Relaxed structures from a DFT study of HCl adsorbed on fluorinated monoclinic ZrO2(001), with 7.5 bridging F per nm²

They can include metastable forms and reference structures, such as a clean host or a free molecule. Learned potentials proposed many of the starting structures, and made any amorphous part.

A slab (ClF16HO56Zr32), relaxed in r2SCAN+rVV10 with the first 28 atoms held:
106
Lattice="10.2553 0 0 0 10.4642 0 0 0 27" pbc="T T F"
F 4.083 1.177 5
F 9.21 1.177 5.001
F 4.082 6.41 5.001
F 9.21 6.41 5
O 4.286 3.775 5.25
O 9.414 3.775 5.249
O 4.287 9.007 5.25
O 9.413 9.007 5.25
F 1.43 0.992 5.605
F 6.557 0.99 5.606
F 1.429 6.222 5.605
F 6.558 6.223 5.606
Zr 3.063 4.962 6.159
Zr 8.192 4.962 6.159
Zr 3.063 10.194 6.159
Zr 8.191 10.194 6.16
Zr 0.015 2.413 6.381
Zr 5.142 2.413 6.381
Zr 0.015 7.645 6.381
Zr 5.143 7.645 6.382
O 1.687 3.578 6.772
O 6.816 3.578 6.772
O 1.687 8.81 6.772
O 6.815 8.811 6.773
O 3.662 1.249 7.48
O 8.789 1.249 7.48
O 3.662 6.481 7.479
O 8.79 6.48 7.48
O 4.075 3.92 7.798
O 9.197 3.918 7.8
O 4.071 9.151 7.791
O 9.2 9.15 7.792
O 0.894 1.599 8.275
O 6.019 1.602 8.276
O 0.892 6.83 8.274
O 6.019 6.831 8.286
Zr 2.494 2.801 8.701
Zr 7.614 2.808 8.712
Zr 2.493 8.029 8.698
Zr 7.622 8.035 8.702
Zr 4.766 0.226 9.125
Zr 9.887 0.233 9.131
Zr 4.78 5.454 9.149
Zr 9.893 5.46 9.131
O 6.423 4.245 9.518
O 1.293 4.252 9.483
O 1.278 9.469 9.492
O 6.41 9.473 9.491
O 3.198 1.328 10.08
O 8.32 1.34 10.09
O 3.198 6.566 10.099
O 8.323 6.564 10.094
O 3.656 3.879 10.39
O 8.791 3.894 10.408
O 3.646 9.115 10.373
O 8.772 9.114 10.377
O 0.428 0.971 10.974
O 5.569 0.976 10.973
O 0.439 6.204 10.976
O 5.553 6.191 11.017
Zr 2.081 4.984 11.334
Zr 2.085 10.237 11.317
Zr 7.217 10.219 11.337
Zr 7.248 5.003 11.4
Zr 4.383 2.419 11.768
Zr 9.48 2.435 11.784
Zr 9.446 7.626 11.77
Zr 4.333 7.65 11.766
O 0.898 3.548 12.146
O 5.992 3.608 12.201
O 5.935 8.847 12.174
O 0.819 8.853 12.194
O 2.795 1.298 12.676
O 7.895 1.311 12.691
O 2.734 6.526 12.735
O 7.878 6.569 12.707
O 3.237 3.972 12.983
O 8.369 3.994 13.041
O 3.171 9.205 12.955
O 8.311 9.215 12.963
O 0.037 1.61 13.692
O 5.153 1.665 13.713
O 5.056 6.921 13.727
O 10.254 6.904 13.662
Zr 1.633 8.075 14.005
Zr 1.717 2.742 14.063
Zr 6.878 2.8 14.085
Zr 6.805 8.026 14.067
Zr 3.799 0.251 14.309
Zr 8.893 0.252 14.319
Zr 3.811 5.432 14.294
Zr 8.932 5.557 14.577
F 0.339 4.127 14.732
F 5.44 4.259 14.818
F 0.32 9.496 14.826
F 5.44 9.493 14.852
O 2.566 1.398 15.241
O 7.675 1.416 15.245
O 7.435 6.611 15.223
O 2.467 6.585 15.319
F 2.787 9.173 15.407
F 7.934 9.207 15.439
F 2.8 4.018 15.464
F 7.881 3.987 15.521
H 1.788 6.248 15.959
Cl 10.103 6.255 16.687

A slab (ClF16HO56Zr32), relaxed in r2SCAN+rVV10 with the first 28 atoms held:
106
Lattice="10.2553 0 0 0 10.4642 0 0 0 27" pbc="T T F"
F 4.083 1.177 5
F 9.21 1.177 5.001
F 4.082 6.41 5.001
F 9.21 6.41 5
O 4.286 3.775 5.25
O 9.414 3.775 5.249
O 4.287 9.007 5.25
O 9.413 9.007 5.25
F 1.43 0.992 5.605
F 6.557 0.99 5.606
F 1.429 6.222 5.605
F 6.558 6.223 5.606
Zr 3.063 4.962 6.159
Zr 8.192 4.962 6.159
Zr 3.063 10.194 6.159
Zr 8.191 10.194 6.16
Zr 0.015 2.413 6.381
Zr 5.142 2.413 6.381
Zr 0.015 7.645 6.381
Zr 5.143 7.645 6.382
O 1.687 3.578 6.772
O 6.816 3.578 6.772
O 1.687 8.81 6.772
O 6.815 8.811 6.773
O 3.662 1.249 7.48
O 8.789 1.249 7.48
O 3.662 6.481 7.479
O 8.79 6.48 7.48
O 4.072 3.916 7.791
O 9.199 3.919 7.793
O 4.066 9.151 7.802
O 9.205 9.15 7.795
O 0.899 1.595 8.277
O 6.017 1.598 8.276
O 0.891 6.833 8.274
O 6.024 6.829 8.273
Zr 2.496 2.802 8.706
Zr 7.619 2.798 8.695
Zr 2.484 8.04 8.708
Zr 7.624 8.032 8.701
Zr 4.763 0.229 9.138
Zr 9.911 0.223 9.14
Zr 4.768 5.46 9.126
Zr 9.885 5.464 9.13
O 1.281 4.242 9.488
O 6.407 4.235 9.493
O 1.296 9.476 9.522
O 6.415 9.479 9.48
O 3.189 1.333 10.123
O 8.332 1.333 10.085
O 3.194 6.568 10.083
O 8.324 6.566 10.086
O 3.651 3.879 10.373
O 8.767 3.888 10.383
O 3.655 9.124 10.409
O 8.79 9.114 10.382
O 0.443 0.977 10.995
O 5.565 0.967 10.975
O 0.447 6.221 10.964
O 5.553 6.197 10.976
Zr 2.105 5.014 11.308
Zr 7.194 4.977 11.345
Zr 7.215 10.206 11.333
Zr 2.111 10.234 11.398
Zr 4.349 2.398 11.789
Zr 9.44 2.406 11.75
Zr 4.356 7.663 11.779
Zr 9.496 7.653 11.771
O 6.003 8.795 12.149
O 0.802 3.647 12.169
O 5.945 3.603 12.195
O 0.868 8.835 12.197
O 7.875 1.279 12.682
O 2.772 6.546 12.687
O 7.912 6.515 12.681
O 2.74 1.328 12.804
O 3.179 3.995 12.942
O 8.304 3.945 12.992
O 3.246 9.225 13.037
O 8.348 9.187 12.969
O 5.141 1.624 13.662
O 10.246 1.68 13.654
O 5.166 6.843 13.693
O 0.024 6.889 13.711
Zr 1.635 2.867 13.958
Zr 6.82 2.774 14.118
Zr 1.731 8.027 14.087
Zr 6.861 7.996 14.057
Zr 8.919 0.252 14.307
Zr 3.789 5.486 14.314
Zr 8.9 5.49 14.316
Zr 3.859 0.281 14.519
F 5.429 9.367 14.732
F 5.412 4.218 14.848
F 0.303 4.261 14.839
F 0.31 9.48 14.825
O 7.751 1.463 15.238
O 2.557 6.637 15.24
O 7.697 6.671 15.245
O 2.22 1.387 15.324
F 2.769 3.925 15.402
F 7.882 9.272 15.434
F 7.889 4.045 15.471
F 2.739 9.236 15.504
H 2.474 1.622 16.229
Cl 4.751 1.027 16.686

A slab (ClF16HO56Zr32), relaxed in r2SCAN+rVV10 with the first 28 atoms held:
106
Lattice="10.2553 0 0 0 10.4642 0 0 0 27" pbc="T T F"
F 4.083 1.177 5
F 9.21 1.177 5.001
F 4.082 6.41 5.001
F 9.21 6.41 5
O 4.286 3.775 5.25
O 9.414 3.775 5.249
O 4.287 9.007 5.25
O 9.413 9.007 5.25
F 1.43 0.992 5.605
F 6.557 0.99 5.606
F 1.429 6.222 5.605
F 6.558 6.223 5.606
Zr 3.063 4.962 6.159
Zr 8.192 4.962 6.159
Zr 3.063 10.194 6.159
Zr 8.191 10.194 6.16
Zr 0.015 2.413 6.381
Zr 5.142 2.413 6.381
Zr 0.015 7.645 6.381
Zr 5.143 7.645 6.382
O 1.687 3.578 6.772
O 6.816 3.578 6.772
O 1.687 8.81 6.772
O 6.815 8.811 6.773
O 3.662 1.249 7.48
O 8.789 1.249 7.48
O 3.662 6.481 7.479
O 8.79 6.48 7.48
O 4.066 3.919 7.801
O 9.206 3.918 7.794
O 4.071 9.149 7.791
O 9.199 9.151 7.794
O 0.891 1.601 8.274
O 6.024 1.597 8.273
O 0.899 6.827 8.277
O 6.017 6.83 8.277
Zr 2.484 2.808 8.708
Zr 7.624 2.8 8.7
Zr 2.496 8.034 8.706
Zr 7.619 8.03 8.696
Zr 4.768 0.228 9.127
Zr 9.885 0.232 9.13
Zr 4.763 5.46 9.138
Zr 9.911 5.455 9.139
O 1.296 4.244 9.522
O 6.416 4.247 9.479
O 1.281 9.474 9.488
O 6.407 9.467 9.493
O 3.194 1.336 10.083
O 8.324 1.334 10.086
O 3.189 6.565 10.122
O 8.332 6.565 10.085
O 3.655 3.892 10.408
O 8.79 3.882 10.381
O 3.651 9.11 10.373
O 8.767 9.119 10.383
O 0.447 0.988 10.964
O 5.553 0.964 10.976
O 0.443 6.209 10.995
O 5.564 6.199 10.976
Zr 7.215 4.973 11.333
Zr 2.105 10.246 11.308
Zr 7.194 10.209 11.345
Zr 2.111 5.001 11.398
Zr 4.355 2.431 11.779
Zr 9.496 2.421 11.771
Zr 4.349 7.63 11.79
Zr 9.44 7.638 11.75
O 6.004 3.562 12.148
O 0.868 3.602 12.196
O 5.945 8.835 12.195
O 0.802 8.878 12.168
O 2.772 1.313 12.686
O 7.912 1.283 12.68
O 7.875 6.511 12.681
O 2.74 6.559 12.804
O 3.179 9.226 12.942
O 3.246 3.992 13.036
O 8.347 3.955 12.968
O 8.304 9.177 12.992
O 5.166 1.611 13.692
O 0.024 1.657 13.71
O 5.14 6.856 13.664
O 10.245 6.912 13.654
Zr 1.634 8.098 13.958
Zr 1.73 2.795 14.086
Zr 6.861 2.763 14.056
Zr 6.821 8.006 14.118
Zr 3.789 0.254 14.314
Zr 8.9 0.258 14.316
Zr 8.919 5.484 14.307
Zr 3.859 5.512 14.519
F 5.428 4.134 14.73
F 0.31 4.248 14.824
F 5.412 9.45 14.848
F 0.303 9.493 14.839
O 2.557 1.404 15.24
O 7.697 1.439 15.245
O 7.751 6.695 15.237
O 2.218 6.618 15.323
F 7.882 4.039 15.434
F 2.769 9.156 15.402
F 2.737 4.003 15.503
F 7.89 9.276 15.47
H 2.469 6.852 16.23
Cl 4.747 6.253 16.688

A slab (ClF16HO56Zr32), relaxed in r2SCAN+rVV10 with the first 28 atoms held:
106
Lattice="10.2553 0 0 0 10.4642 0 0 0 27" pbc="T T F"
F 4.083 1.177 5
F 9.21 1.177 5.001
F 4.082 6.41 5.001
F 9.21 6.41 5
O 4.286 3.775 5.25
O 9.414 3.775 5.249
O 4.287 9.007 5.25
O 9.413 9.007 5.25
F 1.43 0.992 5.605
F 6.557 0.99 5.606
F 1.429 6.222 5.605
F 6.558 6.223 5.606
Zr 3.063 4.962 6.159
Zr 8.192 4.962 6.159
Zr 3.063 10.194 6.159
Zr 8.191 10.194 6.16
Zr 0.015 2.413 6.381
Zr 5.142 2.413 6.381
Zr 0.015 7.645 6.381
Zr 5.143 7.645 6.382
O 1.687 3.578 6.772
O 6.816 3.578 6.772
O 1.687 8.81 6.772
O 6.815 8.811 6.773
O 3.662 1.249 7.48
O 8.789 1.249 7.48
O 3.662 6.481 7.479
O 8.79 6.48 7.48
O 4.077 3.919 7.794
O 9.195 3.919 7.801
O 9.2 9.148 7.791
O 4.07 9.151 7.793
O 0.897 1.596 8.272
O 6.018 1.601 8.274
O 0.89 6.829 8.275
O 6.027 6.827 8.278
Zr 2.497 2.8 8.701
Zr 7.612 2.808 8.708
Zr 2.491 8.029 8.696
Zr 7.624 8.034 8.706
Zr 4.757 0.232 9.13
Zr 9.896 0.228 9.127
Zr 4.784 5.455 9.139
Zr 9.891 5.46 9.138
O 1.288 4.246 9.48
O 6.424 4.244 9.522
O 1.28 9.466 9.493
O 6.408 9.473 9.488
O 3.196 1.334 10.086
O 8.322 1.336 10.083
O 3.205 6.565 10.085
O 8.318 6.565 10.123
O 3.662 3.881 10.382
O 8.783 3.892 10.408
O 3.64 9.119 10.383
O 8.779 9.11 10.373
O 0.426 0.965 10.976
O 5.575 0.988 10.964
O 0.438 6.2 10.974
O 5.571 6.209 10.995
Zr 2.088 4.973 11.333
Zr 2.067 10.208 11.345
Zr 7.233 10.246 11.308
Zr 7.238 5.001 11.398
Zr 4.369 2.42 11.771
Zr 9.483 2.431 11.779
Zr 4.312 7.638 11.751
Zr 9.477 7.629 11.789
O 0.876 3.563 12.149
O 5.996 3.602 12.197
O 0.817 8.835 12.195
O 5.93 8.879 12.169
O 2.785 1.282 12.681
O 7.9 1.313 12.687
O 2.748 6.511 12.682
O 7.868 6.56 12.804
O 8.307 9.227 12.942
O 3.22 3.954 12.968
O 8.375 3.992 13.037
O 3.177 9.177 12.992
O 0.04 1.61 13.692
O 5.152 1.656 13.711
O 0.014 6.854 13.662
O 5.119 6.912 13.655
Zr 6.763 8.098 13.957
Zr 1.734 2.763 14.057
Zr 6.859 2.794 14.087
Zr 1.694 8.005 14.118
Zr 3.773 0.257 14.316
Zr 8.917 0.254 14.314
Zr 3.791 5.483 14.308
Zr 8.988 5.512 14.519
F 0.302 4.132 14.733
F 5.439 4.247 14.825
F 0.286 9.45 14.848
F 5.432 9.492 14.839
O 2.569 1.437 15.245
O 7.686 1.404 15.24
O 2.622 6.693 15.237
O 7.35 6.617 15.324
F 2.757 4.037 15.434
F 7.897 9.157 15.401
F 7.867 4.002 15.504
F 2.763 9.275 15.47
H 7.603 6.854 16.229
Cl 9.88 6.256 16.688

A slab (ClF16HO56Zr32), relaxed in r2SCAN+rVV10 with the first 28 atoms held:
106
Lattice="10.2553 0 0 0 10.4642 0 0 0 27" pbc="T T F"
F 4.083 1.177 5
F 9.21 1.177 5.001
F 4.082 6.41 5.001
F 9.21 6.41 5
O 4.286 3.775 5.25
O 9.414 3.775 5.249
O 4.287 9.007 5.25
O 9.413 9.007 5.25
F 1.43 0.992 5.605
F 6.557 0.99 5.606
F 1.429 6.222 5.605
F 6.558 6.223 5.606
Zr 3.063 4.962 6.159
Zr 8.192 4.962 6.159
Zr 3.063 10.194 6.159
Zr 8.191 10.194 6.16
Zr 0.015 2.413 6.381
Zr 5.142 2.413 6.381
Zr 0.015 7.645 6.381
Zr 5.143 7.645 6.382
O 1.687 3.578 6.772
O 6.816 3.578 6.772
O 1.687 8.81 6.772
O 6.815 8.811 6.773
O 3.662 1.249 7.48
O 8.789 1.249 7.48
O 3.662 6.481 7.479
O 8.79 6.48 7.48
O 4.071 3.918 7.792
O 9.2 3.918 7.79
O 4.068 9.151 7.801
O 9.203 9.152 7.798
O 0.892 1.598 8.285
O 6.019 1.599 8.274
O 0.892 6.833 8.275
O 6.022 6.832 8.276
Zr 2.494 2.803 8.701
Zr 7.621 2.797 8.697
Zr 2.486 8.04 8.712
Zr 7.622 8.034 8.701
Zr 4.765 0.229 9.131
Zr 9.908 0.222 9.149
Zr 4.759 5.465 9.13
Zr 9.894 5.458 9.124
O 1.283 4.241 9.491
O 6.406 4.237 9.492
O 1.295 9.477 9.519
O 6.42 9.484 9.484
O 3.195 1.332 10.094
O 8.325 1.334 10.099
O 3.193 6.572 10.089
O 8.326 6.561 10.08
O 3.645 3.882 10.377
O 8.774 3.883 10.373
O 3.663 9.126 10.408
O 8.783 9.112 10.39
O 0.426 0.959 11.017
O 5.566 0.972 10.975
O 0.442 6.209 10.972
O 5.556 6.204 10.974
Zr 2.09 4.987 11.336
Zr 7.212 5.005 11.317
Zr 7.208 10.217 11.334
Zr 2.121 10.236 11.4
Zr 4.318 2.394 11.77
Zr 9.461 2.418 11.766
Zr 4.353 7.667 11.783
Zr 9.511 7.652 11.767
O 6.026 8.781 12.146
O 0.808 3.615 12.174
O 5.947 3.621 12.193
O 0.864 8.841 12.201
O 2.751 1.337 12.706
O 7.862 1.294 12.734
O 2.768 6.543 12.69
O 7.922 6.531 12.675
O 3.184 3.984 12.963
O 8.299 3.974 12.955
O 3.242 9.227 13.041
O 8.364 9.205 12.983
O 5.128 1.671 13.661
O 10.184 1.689 13.727
O 5.165 6.843 13.692
O 0.025 6.898 13.713
Zr 6.761 2.843 14.005
Zr 1.678 2.795 14.067
Zr 1.751 8.033 14.085
Zr 6.845 7.975 14.063
Zr 8.939 0.201 14.294
Zr 3.766 5.485 14.319
Zr 8.926 5.484 14.308
Zr 3.805 0.325 14.576
F 5.465 9.358 14.734
F 5.447 4.264 14.825
F 0.312 9.491 14.819
F 0.312 4.262 14.852
O 2.308 1.38 15.223
O 2.548 6.65 15.245
O 7.694 6.631 15.241
O 7.599 1.356 15.321
F 7.913 3.943 15.407
F 2.806 3.976 15.439
F 2.754 9.22 15.521
F 7.926 9.252 15.464
H 6.913 1.02 15.956
Cl 4.979 1.03 16.683

A slab (ClF16HO56Zr32), relaxed in r2SCAN+rVV10 with the first 28 atoms held:
106
Lattice="10.2553 0 0 0 10.4642 0 0 0 27" pbc="T T F"
F 4.083 1.177 5
F 9.21 1.177 5.001
F 4.082 6.41 5.001
F 9.21 6.41 5
O 4.286 3.775 5.25
O 9.414 3.775 5.249
O 4.287 9.007 5.25
O 9.413 9.007 5.25
F 1.43 0.992 5.605
F 6.557 0.99 5.606
F 1.429 6.222 5.605
F 6.558 6.223 5.606
Zr 3.063 4.962 6.159
Zr 8.192 4.962 6.159
Zr 3.063 10.194 6.159
Zr 8.191 10.194 6.16
Zr 0.015 2.413 6.381
Zr 5.142 2.413 6.381
Zr 0.015 7.645 6.381
Zr 5.143 7.645 6.382
O 1.687 3.578 6.772
O 6.816 3.578 6.772
O 1.687 8.81 6.772
O 6.815 8.811 6.773
O 3.662 1.249 7.48
O 8.789 1.249 7.48
O 3.662 6.481 7.479
O 8.79 6.48 7.48
O 4.068 3.918 7.8
O 9.204 3.919 7.798
O 4.071 9.15 7.792
O 9.2 9.15 7.791
O 0.892 1.601 8.275
O 6.021 1.599 8.275
O 0.892 6.831 8.286
O 6.02 6.831 8.275
Zr 2.486 2.808 8.712
Zr 7.622 2.801 8.7
Zr 2.494 8.035 8.702
Zr 7.622 8.029 8.698
Zr 4.76 0.232 9.131
Zr 9.894 0.226 9.125
Zr 4.765 5.461 9.131
Zr 9.909 5.454 9.149
O 1.296 4.245 9.519
O 6.421 4.252 9.483
O 1.283 9.473 9.491
O 6.406 9.469 9.492
O 3.193 1.34 10.09
O 8.326 1.328 10.081
O 3.195 6.564 10.094
O 8.326 6.566 10.099
O 3.664 3.894 10.408
O 8.784 3.879 10.39
O 3.645 9.114 10.377
O 8.774 9.115 10.374
O 0.442 0.976 10.972
O 5.556 0.971 10.974
O 0.426 6.191 11.017
O 5.567 6.203 10.976
Zr 7.209 4.984 11.334
Zr 2.09 10.219 11.337
Zr 7.213 10.237 11.318
Zr 2.121 5.003 11.4
Zr 4.353 2.435 11.784
Zr 9.511 2.419 11.768
Zr 4.319 7.626 11.77
Zr 9.462 7.65 11.766
O 6.027 3.548 12.145
O 0.865 3.608 12.201
O 0.809 8.846 12.174
O 5.948 8.852 12.194
O 2.768 1.311 12.691
O 7.923 1.298 12.676
O 7.863 6.526 12.734
O 2.752 6.569 12.707
O 3.243 3.994 13.041
O 8.365 3.971 12.983
O 3.184 9.215 12.963
O 8.299 9.205 12.956
O 5.165 1.61 13.692
O 0.026 1.665 13.713
O 5.128 6.903 13.662
O 10.186 6.92 13.726
Zr 6.761 8.074 14.006
Zr 6.846 2.742 14.063
Zr 1.752 2.8 14.085
Zr 1.679 8.026 14.067
Zr 3.766 0.252 14.319
Zr 8.927 0.251 14.309
Zr 8.941 5.431 14.293
Zr 3.805 5.557 14.577
F 5.468 4.127 14.732
F 0.314 4.258 14.818
F 5.448 9.495 14.826
F 0.313 9.493 14.852
O 2.549 1.416 15.245
O 7.694 1.399 15.241
O 2.309 6.611 15.224
O 7.599 6.586 15.318
F 2.807 9.207 15.439
F 7.914 9.175 15.408
F 2.755 3.987 15.521
F 7.928 4.019 15.464
H 6.917 6.252 15.959
Cl 4.982 6.257 16.686
